Relaxed point defects in MoReIr2 (Cmcm)

Each is one defect in a periodic cell, named by the atoms that it adds and removes. Nearby atoms may have rearranged, and its site needn't be the most stable one. Unless it was free, the lattice is the bulk crystal's, which may come from another functional.

One Mo vacancy (Ir24Mo11Re12), relaxed in r2SCAN:
47
Lattice="-5.4808 0 -8.7903 2.7404 -4.8124 -8.7903 -5.4808 0 17.5806" pbc="T T T"
Ir -4.09 -3.982 -12.117
Ir -1.388 -3.979 -12.108
Re -2.737 -3.215 -9.894
Ir -4.103 -3.995 -7.693
Ir -1.385 -3.984 -7.695
Ir 1.382 -4.006 -7.691
Re -5.481 -1.597 -7.692
Mo -2.735 -1.618 -7.687
Mo -5.481 -3.224 -5.515
Re -2.738 -3.215 -5.5
Mo 0.004 -3.198 -5.502
Ir -4.122 -0.837 -5.486
Ir -6.872 -3.982 -3.266
Ir -4.103 -3.982 -3.289
Ir -1.378 -3.982 -3.303
Re -5.491 -1.582 -3.281
Mo -2.74 -1.606 -3.296
Re 0.01 -1.582 -3.312
Mo -5.485 -3.198 -1.091
Re -2.742 -3.215 -1.092
Mo 0 -3.224 -1.078
Ir -6.853 -0.848 -1.112
Ir -4.116 -0.816 -1.104
Ir -1.359 -0.837 -1.107
Ir -6.863 -4.006 1.098
Ir -4.096 -3.984 1.102
Ir -1.378 -3.995 1.101
Re -5.516 -1.582 1.103
Mo -2.746 -1.618 1.094
Mo -5.491 -3.198 3.28
Re -2.744 -3.215 3.301
Re -8.22 -3.146 3.255
Ir -6.854 -0.847 3.305
Ir -4.116 -0.82 3.29
Ir -1.357 -0.839 3.296
Ir -4.093 -3.979 5.515
Mo -8.219 -1.61 5.514
Re -5.481 -1.571 5.494
Mo -2.743 -1.61 5.474
Mo -5.471 -3.198 7.708
Re -2.742 -3.146 7.733
Ir -9.605 -0.839 7.692
Ir -6.846 -0.82 7.698
Ir -4.108 -0.847 7.683
Re -5.445 -1.582 9.885
Ir -6.846 -0.816 12.092
Ir -4.108 -0.848 12.1

One Re vacancy (Ir24Mo12Re11), relaxed in r2SCAN:
47
Lattice="-5.4808 0 -8.7903 2.7404 -4.8124 -8.7903 -5.4808 0 17.5806" pbc="T T T"
Ir -4.114 -3.981 -12.054
Ir -1.381 -3.976 -12.071
Re -2.758 -3.215 -9.877
Ir -4.095 -4.037 -7.691
Ir -1.374 -3.983 -7.688
Ir 1.378 -3.986 -7.691
Mo -2.778 -1.6 -7.686
Re -2.761 -3.215 -5.513
Mo -0.005 -3.197 -5.487
Mo -5.479 -3.136 -5.54
Ir -4.118 -0.823 -5.471
Ir -6.847 -3.981 -3.329
Ir -4.109 -3.978 -3.312
Ir -1.372 -3.978 -3.28
Re -5.477 -1.594 -3.292
Mo -2.74 -1.596 -3.296
Re -0.004 -1.594 -3.301
Mo -5.475 -3.197 -1.105
Re -2.72 -3.215 -1.08
Mo -0.002 -3.136 -1.053
Ir -6.849 -0.841 -1.103
Ir -4.126 -0.822 -1.095
Ir -1.363 -0.823 -1.122
Ir -6.859 -3.986 1.098
Ir -4.107 -3.983 1.096
Ir -1.386 -4.037 1.098
Mo -8.221 -1.617 1.099
Re -5.47 -1.606 1.101
Mo -2.703 -1.6 1.093
Re -8.223 -3.249 3.279
Mo -5.478 -3.196 3.289
Re -2.723 -3.215 3.285
Ir -6.847 -0.838 3.309
Ir -4.126 -0.818 3.303
Ir -1.362 -0.825 3.318
Ir -4.1 -3.976 5.478
Mo -8.229 -1.605 5.51
Re -5.481 -1.588 5.494
Mo -2.733 -1.605 5.478
Mo -5.483 -3.196 7.699
Re -2.738 -3.249 7.709
Ir -9.6 -0.825 7.67
Ir -6.835 -0.818 7.685
Ir -4.114 -0.838 7.679
Re -5.492 -1.606 9.887
Ir -6.836 -0.822 12.083
Ir -4.112 -0.841 12.091

One Ir vacancy (Ir23Mo12Re12), relaxed in r2SCAN:
47
Lattice="-5.4808 0 -8.7903 2.7404 -4.8124 -8.7903 -5.4808 0 17.5806" pbc="T T T"
Ir -4.096 -3.983 -12.087
Ir -1.378 -3.995 -12.076
Re -2.736 -3.216 -9.89
Ir -4.097 -3.987 -7.69
Ir -1.384 -3.988 -7.69
Ir 1.398 -3.992 -7.693
Re -5.471 -1.576 -7.693
Mo -2.762 -1.586 -7.692
Mo -5.481 -3.199 -5.493
Re -2.737 -3.221 -5.489
Mo -0.002 -3.2 -5.494
Ir -4.126 -0.788 -5.499
Ir -6.86 -3.998 -3.307
Ir -4.11 -3.985 -3.293
Ir -1.379 -3.991 -3.295
Re -5.474 -1.601 -3.286
Mo -2.748 -1.61 -3.296
Re 0.006 -1.594 -3.303
Mo -5.5 -3.225 -1.073
Re -2.739 -3.219 -1.101
Mo 0.001 -3.201 -1.099
Ir -6.841 -0.831 -1.108
Ir -4.119 -0.823 -1.099
Ir -1.354 -0.816 -1.096
Ir -4.084 -3.988 1.1
Ir -1.357 -3.989 1.098
Mo -8.207 -1.645 1.095
Re -5.471 -1.594 1.102
Mo -2.746 -1.615 1.101
Re -8.213 -3.249 3.289
Mo -5.497 -3.224 3.272
Re -2.736 -3.215 3.294
Ir -6.841 -0.832 3.303
Ir -4.117 -0.825 3.306
Ir -1.354 -0.816 3.285
Ir -4.103 -3.98 5.488
Mo -8.227 -1.616 5.486
Re -5.482 -1.604 5.491
Mo -2.738 -1.62 5.5
Mo -5.483 -3.197 7.694
Re -2.735 -3.247 7.697
Ir -9.607 -0.789 7.696
Ir -6.852 -0.814 7.704
Ir -4.121 -0.821 7.686
Re -5.474 -1.594 9.888
Ir -6.852 -0.814 12.083
Ir -4.118 -0.821 12.083
